Relaxed structures from a DFT study of these cases:
- Ta in place of one Ni atom 0.2 Å below the Al/Ni-terminated NiAl(110) surface
- Ta in place of one Ni atom 2.1 Å below the Al/Ni-terminated NiAl(110) surface
- Ta in place of one Ni atom 4.2 Å below the Al/Ni-terminated NiAl(110) surface

They can include metastable forms, forms that only their symmetry keeps from distorting, and reference structures, such as a clean host or a free molecule. Many lattices were held, and may come from another functional. Learned potentials proposed many of the starting structures, and made any amorphous part.

A slab (36 Al, 35 Ni and 1 Ta atoms), relaxed in rev-vdW-DF2 with the first 24 atoms held:
72
Lattice="8.6358 0 0 -2.8786 8.1419 0 0 0 23.7" pbc="T T F"
Ni 0 0 5.5
Al 6.237 0.678 5.5
Ni 3.838 1.357 5.5
Al 1.439 2.035 5.5
Ni -0.96 2.714 5.5
Al 5.277 3.392 5.5
Ni 2.879 4.071 5.5
Al 0.48 4.75 5.5
Ni -1.919 5.428 5.5
Al 4.318 6.106 5.5
Ni 1.919 6.785 5.5
Al -0.48 7.463 5.5
Al 4.318 0 7.535
Ni 1.919 0.678 7.535
Al -0.48 1.357 7.535
Ni 5.757 2.035 7.535
Al 3.358 2.714 7.535
Ni 0.959 3.392 7.535
Al -1.439 4.071 7.535
Ni 4.798 4.75 7.535
Al 2.399 5.428 7.535
Ni 0 6.106 7.535
Al -2.399 6.785 7.535
Ni 3.838 7.463 7.535
Al 6.238 0.672 9.565
Ni 3.84 1.359 9.563
Al 1.439 2.035 9.571
Ni 7.674 2.712 9.563
Al 5.276 3.399 9.565
Ni 2.877 4.075 9.567
Al 0.481 4.743 9.567
Ni -1.919 5.433 9.561
Al 4.318 6.106 9.568
Ni 1.92 6.78 9.561
Al -0.48 7.47 9.567
Ni -2.877 8.138 9.567
Ni 1.922 0.685 11.619
Al -0.478 1.354 11.598
Ni 5.758 2.036 11.575
Al 3.358 2.718 11.599
Ni 0.957 3.386 11.619
Al -1.437 4.079 11.605
Ni 4.809 4.764 11.612
Al 2.396 5.431 11.614
Ni 0 6.107 11.577
Al -2.395 6.783 11.614
Ni 3.827 7.449 11.612
Al 1.438 8.135 11.605
Ni 8.627 0.008 13.62
Al 6.226 0.677 13.6
Ni 3.836 1.369 13.612
Ni -0.956 2.702 13.612
Al 5.289 3.395 13.6
Ni 2.888 4.063 13.62
Al 0.486 4.739 13.617
Al -0.485 7.474 13.617
Al 1.44 2.036 13.685
Ni -1.897 5.436 13.69
Al 4.318 6.107 13.655
Ni 1.898 6.777 13.69
Ni 5.758 2.036 15.511
Ni 1.925 0.607 15.623
Ni 0.955 3.465 15.623
Ni 4.843 4.689 15.556
Ni 3.795 7.524 15.556
Al -0.467 1.366 15.748
Al 3.347 2.706 15.748
Al 4.378 0.142 15.869
Al 7.138 3.93 15.868
Al 2.571 5.393 15.852
Ta 0.001 6.107 15.903
Al 6.067 6.82 15.851

A slab (36 Al, 35 Ni and 1 Ta atoms), relaxed in rev-vdW-DF2 with the first 24 atoms held:
72
Lattice="8.6358 0 0 -2.8786 8.1419 0 0 0 23.7" pbc="T T F"
Ni 0 0 5.5
Al 6.237 0.678 5.5
Ni 3.838 1.357 5.5
Al 1.439 2.035 5.5
Ni -0.96 2.714 5.5
Al 5.277 3.392 5.5
Ni 2.879 4.071 5.5
Al 0.48 4.75 5.5
Ni -1.919 5.428 5.5
Al 4.318 6.106 5.5
Ni 1.919 6.785 5.5
Al -0.48 7.463 5.5
Al 4.318 0 7.535
Ni 1.919 0.678 7.535
Al -0.48 1.357 7.535
Ni 5.757 2.035 7.535
Al 3.358 2.714 7.535
Ni 0.959 3.392 7.535
Al -1.439 4.071 7.535
Ni 4.798 4.75 7.535
Al 2.399 5.428 7.535
Ni 0 6.106 7.535
Al -2.399 6.785 7.535
Ni 3.838 7.463 7.535
Al 6.237 0.684 9.545
Al -0.48 7.457 9.544
Ni 0 0 9.562
Ni 3.832 1.362 9.57
Al 1.435 2.042 9.573
Ni -0.948 2.72 9.575
Al 5.277 3.396 9.573
Ni 2.878 4.071 9.565
Al 0.48 4.746 9.572
Ni 6.705 5.421 9.575
Al 4.322 6.1 9.574
Ni 1.924 6.78 9.57
Al 4.318 0 11.615
Ni 1.923 0.64 11.559
Al -0.475 1.356 11.598
Ni 5.766 2.012 11.568
Al 3.363 2.694 11.611
Al -1.439 4.07 11.603
Al 2.395 5.447 11.61
Ni -0.01 6.129 11.566
Al 6.232 6.785 11.598
Ni 3.834 7.5 11.56
Ni 0.978 3.408 11.658
Ni 4.78 4.733 11.659
Al 1.399 1.906 13.607
Al 5.422 3.337 13.631
Al 0.337 4.804 13.628
Al 4.362 6.235 13.609
Ni 0.002 0 13.663
Al 6.239 0.674 13.652
Ni 3.849 1.363 13.664
Ni -0.916 2.679 13.657
Ni 6.676 5.462 13.657
Ni 1.913 6.779 13.664
Al -0.478 7.467 13.653
Ta 2.879 4.071 13.975
Ni 1.923 0.69 15.61
Ni 5.8 2.03 15.612
Ni 1.049 3.402 15.585
Ni 4.714 4.742 15.585
Ni -0.034 6.109 15.611
Ni 3.84 7.454 15.611
Al 4.32 0 15.809
Al -0.467 1.342 15.816
Al -1.436 4.071 15.805
Al -2.404 6.8 15.816
Al 3.45 2.545 16.164
Al 2.317 5.599 16.165

A slab (36 Al, 35 Ni and 1 Ta atoms), relaxed in rev-vdW-DF2 with the first 24 atoms held:
72
Lattice="8.6358 0 0 -2.8786 8.1419 0 0 0 23.7" pbc="T T F"
Ni 0 0 5.5
Al 6.237 0.678 5.5
Ni 3.838 1.357 5.5
Al 1.439 2.035 5.5
Ni -0.96 2.714 5.5
Al 5.277 3.392 5.5
Ni 2.879 4.071 5.5
Al 0.48 4.75 5.5
Ni -1.919 5.428 5.5
Al 4.318 6.106 5.5
Ni 1.919 6.785 5.5
Al -0.48 7.463 5.5
Al 4.318 0 7.535
Ni 1.919 0.678 7.535
Al -0.48 1.357 7.535
Ni 5.757 2.035 7.535
Al 3.358 2.714 7.535
Ni 0.959 3.392 7.535
Al -1.439 4.071 7.535
Ni 4.798 4.75 7.535
Al 2.399 5.428 7.535
Ni 0 6.106 7.535
Al -2.399 6.785 7.535
Ni 3.838 7.463 7.535
Ni 0.002 0.03 9.549
Ni 3.834 1.326 9.548
Ni -0.933 2.698 9.549
Al 5.3 3.33 9.529
Al 4.293 6.169 9.529
Ni 1.89 6.801 9.548
Al 6.236 0.678 9.604
Al 1.448 2.036 9.571
Ni 2.901 4.078 9.604
Al 0.479 4.749 9.567
Ni 6.692 5.421 9.605
Al -0.491 7.462 9.571
Al 4.316 0.002 11.63
Ni 1.919 0.679 11.645
Al -0.478 1.355 11.631
Al 3.319 2.601 11.631
Ni 0.976 3.362 11.623
Al -1.317 4.026 11.622
Al 2.275 5.474 11.62
Ni -0.017 6.137 11.623
Al -2.36 6.897 11.633
Ni 5.774 2.024 11.694
Ta 4.796 4.749 11.726
Ni 3.822 7.475 11.694
Ni -0.003 0.037 13.707
Ni 3.842 1.322 13.705
Al 1.45 2.044 13.694
Ni -0.943 2.696 13.691
Ni 2.902 4.09 13.66
Al 0.479 4.749 13.678
Ni 6.695 5.41 13.662
Ni 1.905 6.801 13.69
Al -0.489 7.456 13.693
Al 6.237 0.678 13.755
Al 5.3 3.319 13.887
Al 4.298 6.181 13.888
Ni 1.92 0.679 15.619
Ni 0.967 3.41 15.609
Ni -0.005 6.089 15.608
Ni 5.771 1.98 15.744
Ni 3.826 7.52 15.745
Ni 4.799 4.75 15.756
Al -0.454 1.377 15.877
Al 3.341 2.709 15.852
Al -1.422 4.068 15.86
Al 2.384 5.43 15.859
Al -2.378 6.791 15.853
Al 1.414 8.122 15.875
